Relaxed point defects in Al5C3N (P63mc)

Each is one defect in a periodic cell, named by the atoms that it adds and removes. Nearby atoms may have rearranged, and its site needn't be the most stable one. Unless it was free, the lattice is the bulk crystal's, which may come from another functional.

One N vacancy (Al70C42N13, net moment 1 μB), relaxed in r2SCAN:
125
Lattice="6.5786 5.6973 0 1.6447 -8.5459 0 -1.6447 2.8486 -21.6825" pbc="T T T"
Al 0 -3.793 -20.675
Al 1.647 -0.944 -20.675
Al 4.938 -0.943 -20.675
Al -0.001 1.906 -20.675
Al 3.292 1.908 -20.675
Al 1.642 4.754 -20.675
Al 4.933 4.753 -20.675
C 0 -3.785 -18.778
C 1.65 -0.936 -18.781
C 4.942 -0.932 -18.781
C -0.001 1.915 -18.78
C 3.294 1.919 -18.781
C 1.637 4.764 -18.781
C 4.933 4.76 -18.781
Al 1.636 -2.836 -18.391
Al 0.001 0.015 -18.39
Al 3.298 0.019 -18.389
Al 6.583 0.022 -18.388
Al 1.645 2.863 -18.387
Al 4.944 2.861 -18.39
Al 3.284 5.713 -18.388
Al 3.289 -3.788 -16.556
Al 1.65 -0.92 -16.567
Al 4.935 -0.932 -16.554
Al 3.29 1.916 -16.553
Al 4.935 4.778 -16.567
Al 0 -3.784 -16.489
Al 0.005 1.912 -16.549
C 0.002 0.014 -16.259
C 3.297 0.022 -16.258
C 1.645 2.864 -16.252
C 3.284 5.714 -16.262
C 1.647 -2.824 -16.225
C 6.582 0.012 -16.201
C 4.935 2.875 -16.223
Al 4.911 -2.818 -14.311
Al 1.758 -2.706 -14.298
Al 0.021 -0.005 -14.308
Al 3.322 0.056 -14.307
Al 1.621 2.859 -14.302
Al 4.831 3.005 -14.293
Al 6.59 -0.14 -14.247
N 3.283 -3.783 -13.669
N 4.902 -0.973 -13.661
N 1.707 -0.868 -13.676
N 0.036 1.842 -13.663
N 3.293 1.947 -13.668
N 4.888 4.842 -13.672
Al 6.58 1.919 -12.119
Al 3.279 -3.815 -11.819
Al 1.636 -0.965 -11.832
Al 4.94 -0.963 -11.811
Al -0.009 1.88 -11.813
Al 3.291 1.89 -11.818
Al 4.946 4.735 -11.827
C 1.642 -2.874 -10.943
C 4.928 -2.873 -10.902
C 6.575 -0.062 -10.879
C 0.004 -0.027 -10.912
C 3.29 -0.013 -10.914
C 1.638 2.83 -10.918
C 4.933 2.825 -10.94
Al 1.588 -4.752 -9.878
Al 0 -1.968 -9.884
Al 3.299 -1.91 -9.854
Al 1.647 0.928 -9.85
Al 4.981 0.949 -9.877
Al 3.269 3.786 -9.852
Al 6.578 -1.928 -9.832
C 1.639 -4.762 -7.977
C -0.001 -1.922 -7.984
C 3.287 -1.914 -7.964
C 1.643 0.933 -7.961
C 4.938 0.935 -7.975
C 3.285 3.78 -7.962
C 6.578 -1.925 -7.942
Al 1.642 -2.866 -7.575
Al 4.929 -2.867 -7.565
Al 0.002 -0.027 -7.576
Al 3.294 -0.011 -7.579
Al 6.577 -0.019 -7.575
Al 1.636 2.835 -7.58
Al 4.933 2.832 -7.576
Al 1.641 -4.762 -5.739
Al 3.287 -1.91 -5.737
Al 6.58 -1.918 -5.744
Al 1.643 0.935 -5.744
Al 4.936 0.936 -5.74
Al 3.285 3.781 -5.737
Al 6.577 3.781 -5.734
C 3.285 -5.712 -5.428
C 1.643 -2.863 -5.427
C 4.93 -2.864 -5.425
C 0.002 -0.019 -5.426
C 3.29 -0.011 -5.428
C 6.578 -0.017 -5.425
C 4.932 2.835 -5.426
Al 3.287 -5.705 -3.482
Al 1.644 -2.857 -3.481
Al 4.933 -2.856 -3.481
Al 0 -0.009 -3.482
Al 3.289 -0.006 -3.483
Al 6.578 -0.009 -3.481
Al 4.933 2.841 -3.481
N 1.644 -4.754 -2.824
N 4.933 -4.754 -2.824
N 3.288 -1.904 -2.824
N 6.578 -1.906 -2.825
N 1.644 0.944 -2.825
N 4.933 0.944 -2.824
N 6.578 3.791 -2.824
Al 1.645 -4.746 -0.986
Al 4.934 -4.747 -0.986
Al 3.289 -1.897 -0.986
Al 6.579 -1.898 -0.987
Al 1.645 0.951 -0.987
Al 4.934 0.951 -0.986
Al 6.579 3.799 -0.986
C 0.001 0.004 -0.051
C 6.58 0.003 -0.05
C 3.289 -5.694 -0.05
C 1.645 -2.845 -0.048
C 4.934 -2.845 -0.049
C 3.289 0.003 -0.049
C 4.934 2.852 -0.049
